Relaxed structures from a DFT study of interstitial H in amorphous Ga-Zn oxide (Ga:Zn = 5:1)

They can include metastable forms and reference structures, such as a clean host or a free molecule. Learned potentials proposed many of the starting structures, and made any amorphous part.

A periodic cell (Ga60HO102Zn12, charge +1), relaxed in r2SCAN:
175
Lattice="12.8269 0 0 0 12.8269 0 0 0 12.8269" pbc="T T T"
O 5.348 6.031 0.06
Ga 8.758 11.92 0.101
Ga 5.252 12.739 0.115
O 8.083 5.15 0.175
Ga 1.528 4.017 0.303
O 2.423 8.896 0.36
Ga 8.428 8.997 0.435
Ga 6.314 4.53 0.486
Ga 1.043 11.777 0.624
O 6.696 2.739 0.691
Ga 3.948 9.88 0.721
O 10.254 8.835 0.775
O 11.188 1.112 0.939
O 12.509 4.745 1.022
O 0.078 10.252 1
O 12.723 7.482 1.076
O 3.979 0.746 1.21
Ga 5.79 7.45 1.282
Ga 11.02 10.481 1.342
Ga 0.146 1.786 1.442
O 2.186 5.505 1.357
O 2.703 11.365 1.362
H 3.17 12.257 1.375
O 6.516 12.458 1.434
Ga 3.579 2.475 1.457
Ga 1.081 8.8 1.587
O 7.411 8.243 1.822
O 9.278 11.169 1.809
Ga 8.67 4.823 1.893
O 1.818 2.849 2.014
O 0.728 0.115 2.093
Zn 7.055 1.4 2.061
Ga 0.595 6.12 2.104
O 4.537 3.848 2.33
O 4.825 9.677 2.326
Ga 11.31 4.343 2.401
O 6.915 5.011 2.413
O 10.085 5.914 2.359
Ga 10.352 1.608 2.491
O 9.615 3.372 2.542
Ga 3.562 5.478 2.532
O 4.709 6.868 2.636
Zn 5.705 11.345 2.837
O 12.046 2.665 2.863
O 1.544 7.706 3.037
O 8.732 0.844 3.106
O 11.656 10.619 3.173
Ga 8.802 11.845 3.435
Ga 12.577 12.169 3.512
Ga 5.952 3.969 3.61
O 12.402 5.5 3.565
Ga 7.704 8.907 3.561
O 6.774 2.363 3.727
Zn 2.77 0.025 3.827
O 11.245 0.535 3.843
Zn 4.613 8.468 3.788
O 7.33 10.739 3.791
Ga 10.579 6.824 3.893
Zn 1.856 3.375 3.993
O 9.421 8.384 3.978
O 4.405 11.937 4.141
O 2.877 5.115 4.237
O 11.875 8.108 4.234
O 3.039 1.87 4.409
O 6.426 8.196 4.646
Ga 10.772 9.636 4.551
Ga 0.782 7.714 4.726
O 1.131 12.194 4.727
Ga 8.303 1.937 4.784
Ga 11.876 1.998 4.887
O 9.659 11.136 4.889
O 0.32 3.324 5.163
O 5.521 4.8 5.243
O 10.108 2.571 5.315
O 3.654 7.737 5.258
O 10.522 5.643 5.364
Ga 3.949 5.91 5.523
Ga 12.368 4.983 5.614
O 8.266 0.34 5.791
O 1.346 9.156 5.788
Ga 4.895 11.852 5.884
O 0.698 6.394 6.023
Ga 3.543 1.789 6.148
O 7.527 2.91 6.225
Ga 8.248 11.15 6.162
O 12.056 0.785 6.365
Ga 7.002 7.972 6.365
O 11.255 9.711 6.394
O 5.026 0.78 6.502
Ga 3.104 9.021 6.489
Ga 0.828 12.741 6.488
O 7.677 6.233 6.557
O 8.385 9.182 6.602
Ga 6.859 4.536 6.651
O 6.477 11.219 6.659
Zn 10.261 0.146 6.792
O 3.997 10.54 6.8
Ga 9.53 5.938 6.943
Zn 6.885 1.182 7.011
Ga 0.126 9.747 7.042
O 2.249 0.831 7.122
Ga 10.164 3.085 7.1
O 11.784 4.075 7.271
O 3.189 3.119 7.38
O 4.102 5.972 7.371
Ga 9.97 8.882 7.511
O 5.735 8.482 7.61
O 9.341 11.499 7.633
O 0.841 11.313 7.659
O 9.095 4.375 7.823
Zn 1.134 7.107 7.84
O 10.396 7.182 7.826
O 9.972 1.598 8.133
O 2.829 8.165 8.1
Ga 4.13 4.373 8.246
Ga 5.792 10.335 8.164
O 6.012 4.219 8.307
O 0.057 8.647 8.489
Ga 4.496 7.541 8.636
O 7.152 0.786 8.841
Ga 2.346 1.792 8.753
Ga 12.665 4.128 8.9
O 1.036 5.541 8.889
O 4.779 11.543 9.213
O 10.026 9.407 9.333
Ga 8.898 10.913 9.317
O 7.234 10.201 9.388
Ga 8.849 1.037 9.463
O 0.926 2.764 9.548
Ga 1.103 11.496 9.54
Zn 5.432 0.486 9.633
O 1.539 0.401 9.795
O 3.959 1.806 9.752
Zn 9.493 4.086 9.777
Ga 11.789 9.249 9.828
Ga 6.487 5 9.935
O 12.156 11.082 9.909
O 3.488 4.469 9.983
O 5.378 6.481 9.953
O 11.348 4.287 10.149
O 8.209 5.485 10.181
O 4.819 8.911 10.196
Ga 2.018 5.53 10.424
O 9.429 12.318 10.358
O 2.173 10.316 10.453
Ga 3.989 10.556 10.512
O 8.694 2.457 10.686
O 11.392 1.21 10.898
Ga 0.458 1.452 10.974
Ga 4.223 3.089 11.035
O 2.796 7.09 10.995
Zn 6.742 9.296 11.026
O 6.005 3.723 11.232
Ga 11.374 12.184 11.173
O 12.486 8.494 11.319
Zn 1.635 8.636 11.375
O 5.902 0.881 11.539
Ga 4.586 7.249 11.495
O 0.821 4.964 11.663
Ga 8.766 6.276 11.727
O 7.961 7.901 11.846
Ga 7.274 2.085 11.875
Ga 11.713 4.718 11.96
O 10.613 6.33 11.957
O 0.375 12.503 11.967
O 4.509 11.162 12.229
Ga 10.276 1.899 12.267
O 7.75 10.48 12.398
O 0.667 2.382 12.575
O 3.342 3.335 12.621
O 10.557 11.357 12.551
O 10.429 3.631 12.681
Ga 11.446 7.781 12.66
O 5.159 8.544 12.734
O 8.658 0.929 12.765

A periodic cell (Ga60HO102Zn12, charge +1), relaxed in HSE06:
175
Lattice="12.8269 0 0 0 12.8269 0 0 0 12.8269" pbc="T T T"
O 5.366 6.026 0.042
Ga 8.787 11.908 0.078
Ga 5.246 12.737 0.116
O 8.101 5.168 0.175
Ga 1.514 4.016 0.311
Ga 6.343 4.528 0.436
O 2.408 8.923 0.36
Ga 8.425 8.993 0.433
Ga 1.035 11.778 0.639
O 6.723 2.743 0.678
Ga 3.944 9.88 0.725
O 10.252 8.839 0.762
O 11.183 1.119 0.952
O 12.497 4.749 1.02
O 0.075 10.257 1.028
O 12.722 7.484 1.066
O 3.967 0.761 1.178
Ga 5.79 7.427 1.272
Ga 11.018 10.477 1.345
O 2.703 11.388 1.349
Ga 3.566 2.48 1.446
O 2.171 5.495 1.375
H 3.164 12.277 1.351
Ga 0.141 1.787 1.452
O 6.484 12.474 1.452
Ga 1.076 8.798 1.585
O 7.401 8.243 1.813
O 9.286 11.179 1.795
Ga 8.665 4.825 1.895
O 1.813 2.843 2.017
O 0.707 0.113 2.099
Zn 7.052 1.406 2.066
Ga 0.582 6.124 2.101
O 4.517 3.832 2.349
O 4.795 9.689 2.335
Ga 11.306 4.348 2.402
O 6.907 5.003 2.389
O 10.073 5.908 2.378
Ga 10.348 1.613 2.499
O 9.618 3.375 2.525
Ga 3.556 5.465 2.536
O 4.705 6.853 2.622
Zn 5.689 11.343 2.848
O 12.038 2.672 2.862
O 1.522 7.711 3.037
O 8.733 0.842 3.113
O 11.637 10.632 3.179
Ga 8.791 11.841 3.418
Ga 12.564 12.174 3.519
Ga 5.952 3.974 3.594
O 12.389 5.512 3.558
Ga 7.705 8.901 3.552
O 6.791 2.382 3.725
O 11.247 0.551 3.848
Zn 4.63 8.449 3.779
O 7.329 10.729 3.761
Zn 2.761 0.014 3.858
Ga 10.58 6.823 3.899
Zn 1.865 3.371 4.004
O 9.42 8.383 3.97
O 2.882 5.115 4.243
O 11.866 8.114 4.236
O 4.401 11.941 4.165
O 3.02 1.856 4.444
Ga 10.76 9.639 4.546
O 6.442 8.189 4.645
Ga 0.768 7.72 4.725
O 1.111 12.194 4.739
Ga 8.299 1.94 4.794
Ga 11.867 2.01 4.89
O 9.639 11.132 4.876
O 0.304 3.338 5.149
O 5.529 4.811 5.226
O 10.101 2.577 5.323
O 3.668 7.737 5.26
O 10.528 5.651 5.374
Ga 3.957 5.913 5.516
Ga 12.364 4.988 5.619
O 8.265 0.348 5.796
O 1.35 9.147 5.796
Ga 4.896 11.843 5.9
O 0.689 6.399 6.016
Ga 3.536 1.774 6.173
O 7.513 2.917 6.226
Ga 8.254 11.152 6.164
O 12.052 0.8 6.364
Ga 7.015 7.97 6.363
O 11.257 9.711 6.384
O 5.018 0.767 6.517
Ga 3.109 9.011 6.49
Ga 0.815 12.754 6.496
Ga 6.845 4.54 6.641
O 7.677 6.227 6.557
O 8.393 9.181 6.599
O 6.483 11.206 6.649
Zn 10.249 0.167 6.79
O 4.008 10.524 6.805
Ga 9.526 5.933 6.946
Zn 6.88 1.189 7.015
Ga 0.126 9.754 7.033
O 2.233 0.834 7.143
Ga 10.179 3.087 7.107
O 11.8 4.067 7.274
O 3.201 3.103 7.404
O 4.106 5.963 7.36
Ga 9.977 8.881 7.503
O 5.753 8.476 7.614
O 9.35 11.503 7.623
O 0.825 11.32 7.657
O 9.111 4.372 7.824
Zn 1.133 7.102 7.839
O 10.376 7.183 7.826
O 9.969 1.606 8.139
O 2.844 8.148 8.094
Ga 4.126 4.377 8.248
Ga 5.811 10.33 8.161
O 6.006 4.231 8.303
O 0.054 8.65 8.473
Ga 4.509 7.534 8.626
O 7.155 0.781 8.841
Ga 2.346 1.793 8.773
Ga 12.67 4.129 8.907
O 1.034 5.544 8.902
O 4.805 11.527 9.22
O 10.046 9.418 9.316
Ga 8.917 10.916 9.304
O 7.259 10.198 9.37
Ga 8.848 1.032 9.462
Ga 1.116 11.498 9.535
Zn 5.435 0.484 9.643
O 0.922 2.759 9.555
O 1.536 0.401 9.808
O 3.953 1.805 9.78
Zn 9.49 4.079 9.783
Ga 11.801 9.251 9.818
Ga 6.482 5.001 9.933
O 5.368 6.477 9.948
O 12.177 11.077 9.919
O 3.479 4.473 9.98
O 11.349 4.299 10.143
O 8.201 5.477 10.188
O 4.84 8.905 10.206
O 9.44 12.314 10.349
Ga 2.015 5.534 10.434
O 2.193 10.316 10.429
Ga 4.006 10.548 10.515
O 8.68 2.447 10.679
O 11.401 1.2 10.909
Ga 0.461 1.45 10.986
Ga 4.213 3.106 11.04
O 2.794 7.089 11.008
Zn 6.773 9.294 11.002
O 5.993 3.737 11.237
Ga 11.398 12.179 11.177
O 12.485 8.499 11.313
Zn 1.64 8.647 11.372
O 5.92 0.865 11.545
Ga 4.585 7.254 11.49
O 0.819 4.959 11.668
Ga 8.775 6.28 11.717
O 7.973 7.903 11.841
Ga 7.292 2.053 11.881
Ga 11.71 4.72 11.954
O 10.618 6.337 11.952
O 0.382 12.501 11.977
O 4.512 11.155 12.232
Ga 10.29 1.89 12.275
O 7.762 10.478 12.397
O 10.576 11.352 12.548
O 0.663 2.378 12.587
O 3.329 3.347 12.621
O 8.674 0.912 12.749
O 10.431 3.624 12.653
Ga 11.448 7.787 12.651
O 5.133 8.528 12.752

A periodic cell (Ga60HO102Zn12, charge -1), relaxed in r2SCAN:
175
Lattice="12.8269 0 0 0 12.8269 0 0 0 12.8269" pbc="T T T"
O 5.386 6.074 0.175
O 8.017 5.157 0.271
O 2.384 8.953 0.342
Ga 1.526 4.147 0.36
Ga 8.466 9.235 0.517
O 10.311 8.86 0.645
O 6.746 2.772 0.728
Ga 3.856 10.015 0.731
Ga 6.224 4.561 0.821
Ga 1.297 11.818 0.835
O 11.288 1.104 0.945
O 0.088 10.38 1.022
O 12.502 4.816 1.064
O 12.7 7.548 1.1
Ga 3.609 2.422 1.33
Ga 5.695 7.723 1.304
Ga 10.983 10.479 1.349
O 2.16 5.633 1.445
Ga 0.217 1.829 1.453
O 6.059 12.577 1.481
Ga 1.048 8.887 1.588
O 2.862 11.399 1.625
O 7.408 8.321 1.794
Ga 8.704 4.764 1.921
O 9.17 10.73 1.866
Zn 6.977 1.348 2.038
O 1.819 2.919 1.972
O 0.814 0.195 2.222
O 4.667 3.938 2.242
Ga 0.569 6.209 2.159
O 4.891 9.493 2.205
H 3.924 1.225 2.34
Ga 11.34 4.335 2.44
O 10.099 5.874 2.402
Ga 10.353 1.552 2.454
Ga 3.591 5.486 2.537
O 9.641 3.314 2.582
O 7.014 4.979 2.607
O 4.739 6.873 2.649
Zn 5.54 11.301 2.827
O 12.075 2.669 2.884
O 8.711 0.751 3.008
O 1.504 7.815 3.066
O 11.626 10.644 3.179
Ga 8.718 11.746 3.309
Ga 7.685 8.945 3.528
Zn 2.8 12.794 3.498
O 12.403 5.533 3.608
Ga 12.577 12.174 3.554
O 6.761 2.295 3.74
Ga 5.958 3.923 3.694
O 11.227 0.542 3.843
Zn 4.603 8.421 3.833
O 7.203 10.761 3.772
Ga 10.547 6.824 3.922
Zn 1.852 3.332 3.962
O 9.379 8.361 4.005
O 2.917 5.053 4.24
O 4.271 11.716 4.207
O 11.834 8.121 4.261
O 2.813 1.735 4.481
Ga 10.714 9.653 4.53
O 6.428 8.212 4.633
Ga 8.323 1.924 4.745
Ga 0.748 7.751 4.749
O 9.559 11.119 4.836
O 1.118 12.084 4.751
Ga 11.878 2.022 4.867
O 0.315 3.353 5.175
O 10.106 2.565 5.328
O 5.498 4.759 5.307
O 3.624 7.681 5.29
O 10.516 5.644 5.394
Ga 12.368 4.996 5.629
Ga 3.912 5.848 5.588
O 8.248 0.356 5.775
O 1.343 9.157 5.827
Ga 4.84 11.763 5.919
O 0.679 6.418 6.043
Ga 3.459 1.7 6.145
Ga 8.19 11.172 6.146
O 7.558 2.949 6.182
O 12.057 0.807 6.344
Ga 7.011 7.964 6.343
O 4.989 0.734 6.4
O 11.222 9.739 6.373
Ga 0.824 12.735 6.445
O 7.69 6.223 6.535
Ga 3.096 8.96 6.534
O 8.383 9.183 6.611
Ga 6.858 4.539 6.691
O 6.433 11.15 6.692
Zn 10.245 0.18 6.763
Zn 6.804 1.221 6.886
O 3.962 10.48 6.916
Ga 9.521 5.942 6.962
Ga 0.092 9.762 7.025
Ga 10.141 3.091 7.116
O 2.244 0.735 7.199
O 11.766 4.084 7.29
O 3.184 3.055 7.386
O 4.05 5.886 7.434
O 5.7 8.376 7.545
Ga 9.969 8.89 7.509
O 9.306 11.547 7.607
O 0.716 11.345 7.678
O 9.089 4.388 7.866
Zn 1.101 7.101 7.881
O 10.37 7.19 7.861
O 9.989 1.597 8.148
O 2.801 8.092 8.127
Ga 5.717 10.229 8.233
O 6.02 4.219 8.337
Ga 4.128 4.272 8.319
O 0.018 8.67 8.477
O 7.105 0.964 8.712
Ga 4.488 7.498 8.675
Ga 2.381 1.757 8.781
Ga 12.654 4.123 8.913
O 1.025 5.527 8.914
O 4.803 11.627 9.197
O 10.072 9.494 9.303
Ga 8.844 10.917 9.258
Ga 8.755 1.125 9.415
O 7.243 10.107 9.361
O 0.947 2.772 9.548
Ga 1.122 11.503 9.505
Zn 5.499 0.533 9.641
O 3.99 1.798 9.742
O 1.524 0.401 9.845
Zn 9.476 4.168 9.832
O 4.865 9.038 9.92
Ga 11.809 9.289 9.856
O 3.485 4.374 10.047
Ga 6.435 4.912 10.03
O 5.374 6.46 10.029
O 12.235 11.091 10.11
O 11.348 4.243 10.178
O 8.14 5.489 10.298
Ga 2.039 5.459 10.442
O 2.174 10.278 10.364
Ga 3.978 10.589 10.436
O 9.138 12.354 10.363
O 8.739 2.495 10.684
O 11.474 1.095 10.975
Ga 0.512 1.532 10.993
O 2.816 7.052 10.994
Zn 6.702 9.241 11.039
O 5.964 3.54 11.193
Ga 4.135 2.894 11.258
O 12.521 8.432 11.284
Zn 1.67 8.619 11.35
O 6.433 0.553 11.436
Ga 11.769 12.159 11.538
Ga 4.56 7.05 11.614
O 0.778 5.066 11.695
Ga 8.676 6.33 11.85
Ga 7.281 2.167 11.879
O 8.013 8.013 11.931
Ga 11.708 4.729 11.986
O 10.564 6.302 11.974
O 4.412 11.18 12.159
Ga 8.705 12.079 12.208
O 0.627 12.589 12.182
Ga 10.334 1.896 12.272
O 7.686 10.584 12.321
O 4.071 1.416 12.586
O 0.66 2.488 12.567
Ga 11.458 7.741 12.619
O 5.103 8.574 12.554
O 10.506 11.448 12.587
O 10.46 3.618 12.732
O 3.313 3.756 12.706
Ga 5.204 12.795 12.701
O 8.736 0.996 12.807

A periodic cell (Ga60HO102Zn12, charge -1), relaxed in HSE06:
175
Lattice="12.8269 0 0 0 12.8269 0 0 0 12.8269" pbc="T T T"
O 5.398 6.074 0.168
O 8.027 5.177 0.286
O 2.376 8.972 0.339
Ga 1.519 4.135 0.366
Ga 8.473 9.238 0.514
O 10.318 8.867 0.634
O 6.759 2.786 0.717
Ga 3.849 10.024 0.729
Ga 6.239 4.573 0.83
Ga 1.292 11.814 0.85
O 11.285 1.111 0.965
O 12.494 4.81 1.064
O 12.706 7.542 1.085
O 0.088 10.378 1.052
Ga 3.609 2.428 1.331
Ga 5.693 7.733 1.291
Ga 10.982 10.478 1.352
Ga 0.216 1.827 1.466
O 2.151 5.618 1.458
O 6.048 12.591 1.482
Ga 1.046 8.879 1.583
O 2.864 11.408 1.619
O 7.403 8.333 1.785
Ga 8.713 4.774 1.929
O 9.174 10.726 1.864
Zn 6.975 1.36 2.034
O 1.82 2.912 1.976
O 0.802 0.19 2.23
O 4.678 3.953 2.24
Ga 0.562 6.207 2.152
O 4.886 9.495 2.193
H 3.963 1.262 2.36
O 10.103 5.874 2.421
Ga 10.355 1.56 2.47
Ga 11.348 4.339 2.45
Ga 3.593 5.486 2.533
O 9.657 3.324 2.567
O 7.025 4.979 2.609
O 4.734 6.877 2.627
Zn 5.535 11.303 2.822
O 12.077 2.672 2.891
O 8.715 0.75 3.008
O 1.485 7.814 3.063
O 11.609 10.661 3.184
Ga 8.714 11.746 3.301
Ga 7.69 8.948 3.517
Zn 2.79 12.783 3.53
O 12.406 5.539 3.605
Ga 12.567 12.18 3.562
O 6.777 2.313 3.736
Ga 5.963 3.932 3.69
Zn 4.625 8.409 3.826
O 7.203 10.759 3.75
O 11.23 0.556 3.853
Ga 10.547 6.83 3.929
Zn 1.861 3.328 3.97
O 9.379 8.364 3.999
O 2.934 5.049 4.239
O 4.273 11.713 4.211
O 11.828 8.127 4.258
O 2.811 1.729 4.5
Ga 10.706 9.658 4.527
O 6.445 8.211 4.629
Ga 0.736 7.752 4.746
Ga 8.315 1.925 4.757
O 9.543 11.114 4.829
O 1.098 12.088 4.765
Ga 11.871 2.031 4.878
O 0.304 3.362 5.169
O 10.097 2.57 5.335
O 5.507 4.769 5.297
O 3.639 7.68 5.288
O 10.524 5.655 5.402
Ga 12.368 5 5.632
Ga 3.92 5.85 5.583
O 8.244 0.358 5.774
O 1.345 9.146 5.831
Ga 4.842 11.75 5.92
O 0.673 6.422 6.037
Ga 8.191 11.169 6.147
Ga 3.453 1.687 6.162
O 7.538 2.95 6.184
O 12.049 0.815 6.348
Ga 7.021 7.962 6.339
O 4.977 0.718 6.4
O 11.225 9.736 6.365
O 7.691 6.219 6.532
Ga 3.098 8.949 6.532
Ga 0.808 12.741 6.458
O 8.389 9.18 6.606
Ga 6.851 4.543 6.688
O 6.436 11.137 6.682
Zn 10.23 0.193 6.766
Zn 6.793 1.218 6.885
O 3.972 10.462 6.907
Ga 9.519 5.941 6.963
Ga 0.093 9.763 7.019
Ga 10.153 3.094 7.123
O 2.223 0.745 7.211
O 11.776 4.077 7.291
O 3.199 3.039 7.402
O 4.048 5.878 7.425
O 5.715 8.369 7.545
Ga 9.972 8.894 7.502
O 9.308 11.542 7.599
O 0.708 11.344 7.68
O 9.1 4.389 7.86
Zn 1.103 7.095 7.88
O 10.35 7.195 7.859
O 2.813 8.077 8.119
O 9.975 1.603 8.15
Ga 5.727 10.222 8.23
O 6.014 4.234 8.334
Ga 4.123 4.277 8.321
O 0.015 8.67 8.465
O 7.098 0.943 8.705
Ga 4.5 7.498 8.669
Ga 2.373 1.758 8.794
Ga 12.655 4.127 8.918
O 1.024 5.527 8.927
Ga 8.849 10.917 9.247
O 4.814 11.611 9.195
O 10.085 9.505 9.288
O 7.255 10.102 9.348
Ga 8.739 1.125 9.413
Ga 1.125 11.502 9.505
Zn 5.491 0.527 9.643
O 0.935 2.766 9.551
O 1.506 0.4 9.85
O 3.971 1.784 9.762
Zn 9.469 4.165 9.835
Ga 11.815 9.287 9.846
O 4.876 9.034 9.914
O 3.475 4.366 10.044
Ga 6.429 4.91 10.031
O 5.36 6.452 10.026
O 12.247 11.081 10.118
O 11.345 4.265 10.168
O 8.13 5.485 10.31
O 2.188 10.278 10.349
Ga 3.99 10.58 10.434
O 9.132 12.352 10.35
Ga 2.037 5.452 10.453
O 8.705 2.499 10.661
O 11.478 1.084 10.992
Ga 0.508 1.531 11
O 2.811 7.04 11.012
Zn 6.723 9.237 11.027
O 5.954 3.537 11.182
Ga 4.134 2.89 11.264
O 12.517 8.433 11.276
Zn 1.674 8.622 11.346
O 6.416 0.565 11.439
Ga 11.786 12.15 11.542
Ga 4.557 7.042 11.614
O 0.775 5.045 11.698
Ga 8.679 6.331 11.85
Ga 7.275 2.17 11.87
O 8.025 8.014 11.93
Ga 11.704 4.729 11.979
O 10.566 6.304 11.978
O 4.413 11.18 12.155
Ga 8.724 12.076 12.196
O 0.634 12.575 12.191
Ga 10.347 1.881 12.291
O 7.708 10.585 12.313
O 5.092 8.566 12.547
O 4.07 1.421 12.595
O 0.66 2.473 12.578
Ga 11.46 7.744 12.613
O 10.519 11.457 12.593
O 10.458 3.609 12.697
O 3.303 3.75 12.707
Ga 5.196 12.8 12.704
O 8.742 0.992 12.781

A periodic cell (Ga60O102Zn12), relaxed in r2SCAN:
174
Lattice="12.8269 0 0 0 12.8269 0 0 0 12.8269" pbc="T T T"
O 5.437 6.116 0.108
O 8.109 5.165 0.209
Ga 1.449 4.187 0.297
O 2.393 9.003 0.365
Ga 8.471 9.231 0.537
Ga 6.331 4.598 0.632
O 6.798 2.795 0.702
O 10.317 8.845 0.659
Ga 3.894 10.007 0.798
Ga 1.328 11.803 0.837
O 11.296 1.083 0.923
O 12.513 4.82 1.035
O 0.106 10.379 1.021
O 12.716 7.542 1.1
Ga 3.588 2.693 1.21
Ga 5.733 7.66 1.319
Ga 11.002 10.467 1.336
Ga 0.234 1.792 1.42
O 2.155 5.583 1.449
Ga 1.054 8.883 1.598
O 6.009 12.647 1.577
O 2.879 11.429 1.697
O 7.428 8.308 1.816
O 9.186 10.768 1.827
Ga 8.726 4.775 1.894
Zn 7.045 1.379 2.019
O 1.892 2.848 1.966
O 0.8 0.171 2.22
Ga 0.578 6.206 2.164
O 4.618 3.89 2.255
O 4.913 9.516 2.284
Ga 10.374 1.554 2.433
Ga 11.361 4.325 2.417
O 10.121 5.872 2.389
O 9.666 3.317 2.544
O 6.999 4.994 2.493
Ga 3.582 5.493 2.551
O 4.754 6.848 2.666
O 12.116 2.661 2.842
Zn 5.588 11.293 2.876
O 8.736 0.75 2.995
O 1.526 7.79 3.062
O 11.632 10.62 3.165
Ga 8.76 11.744 3.305
Ga 12.552 12.159 3.539
Ga 5.997 3.949 3.635
O 12.419 5.504 3.599
Ga 7.699 8.923 3.554
Zn 2.711 12.579 3.567
O 6.81 2.334 3.711
O 11.232 0.549 3.83
Zn 4.618 8.428 3.847
O 7.257 10.751 3.799
Ga 10.568 6.812 3.918
Zn 1.909 3.264 3.956
O 9.4 8.349 4.01
O 2.927 5.028 4.245
O 11.863 8.106 4.25
O 4.281 11.671 4.232
O 2.956 1.656 4.34
Ga 10.739 9.633 4.53
Ga 8.347 1.924 4.738
O 6.44 8.2 4.661
Ga 0.775 7.739 4.75
O 9.611 11.122 4.829
O 1.087 12.05 4.753
Ga 11.899 2.014 4.854
O 0.367 3.317 5.149
O 10.131 2.574 5.303
O 5.545 4.77 5.257
O 3.641 7.68 5.29
O 10.543 5.635 5.387
Ga 3.955 5.85 5.55
Ga 12.406 4.973 5.605
O 8.274 0.351 5.758
O 1.37 9.145 5.829
Ga 4.861 11.759 5.926
O 0.706 6.401 6.032
Ga 3.493 1.669 6.064
Ga 8.226 11.164 6.118
O 7.575 2.928 6.179
O 12.061 0.799 6.333
O 5.011 0.718 6.411
Ga 7.032 7.96 6.368
O 11.245 9.723 6.371
O 7.706 6.221 6.543
Ga 3.119 8.957 6.542
Ga 0.813 12.718 6.454
O 8.405 9.182 6.61
Zn 10.252 0.174 6.748
Ga 6.89 4.528 6.667
O 6.47 11.166 6.67
Zn 6.831 1.207 6.888
O 4.005 10.467 6.931
Ga 9.548 5.938 6.95
Ga 0.113 9.748 7.024
O 2.252 0.748 7.132
Ga 10.17 3.082 7.098
O 3.25 3.007 7.346
O 11.805 4.058 7.255
O 4.103 5.89 7.389
Ga 9.991 8.88 7.509
O 5.735 8.402 7.596
O 9.322 11.541 7.596
O 0.761 11.324 7.672
O 9.111 4.378 7.834
Zn 1.117 7.098 7.869
O 10.386 7.181 7.864
O 9.986 1.59 8.131
O 2.836 8.083 8.135
Ga 4.157 4.274 8.249
Ga 5.773 10.262 8.181
O 6.045 4.191 8.313
O 0.043 8.66 8.478
O 7.094 0.911 8.718
Ga 2.404 1.748 8.74
Ga 4.514 7.469 8.656
Ga 12.683 4.122 8.885
O 1.06 5.518 8.886
Ga 8.866 10.911 9.243
O 4.84 11.534 9.244
O 10.094 9.491 9.302
O 7.259 10.098 9.341
Ga 8.754 1.106 9.395
O 0.978 2.77 9.522
Ga 1.172 11.479 9.5
Zn 5.493 0.478 9.656
O 1.53 0.394 9.799
O 3.972 1.738 9.806
Zn 9.471 4.148 9.794
Ga 11.833 9.287 9.855
O 3.484 4.362 9.959
Ga 6.451 4.918 9.994
O 5.366 6.423 9.992
O 11.348 4.229 10.121
O 4.858 8.894 10.137
O 12.279 11.083 10.098
O 8.155 5.498 10.253
Ga 2.07 5.477 10.422
O 2.213 10.258 10.372
O 9.135 12.344 10.357
Ga 4.021 10.524 10.508
O 8.718 2.488 10.652
O 11.507 1.08 10.962
Ga 0.54 1.535 10.96
O 2.822 7.048 11.03
Zn 6.766 9.268 11.032
Ga 4.138 2.968 11.18
O 5.963 3.594 11.226
O 12.537 8.447 11.296
Zn 1.682 8.614 11.372
O 6.341 0.587 11.469
Ga 4.609 7.222 11.534
Ga 11.83 12.149 11.529
O 0.748 5.089 11.629
Ga 8.711 6.36 11.783
Ga 7.3 2.135 11.868
Ga 11.688 4.74 11.915
O 10.589 6.322 11.923
O 8.02 8.024 11.931
Ga 10.36 1.879 12.25
O 4.384 11.212 12.218
Ga 8.772 12.045 12.213
O 0.682 12.595 12.181
O 7.697 10.588 12.334
O 0.682 2.488 12.553
O 3.256 3.85 12.569
Ga 11.475 7.744 12.62
O 10.557 11.42 12.555
O 10.488 3.604 12.688
O 5.104 8.62 12.681
O 8.749 0.977 12.775
O 4.071 1.457 12.81
Ga 5.186 12.806 12.782
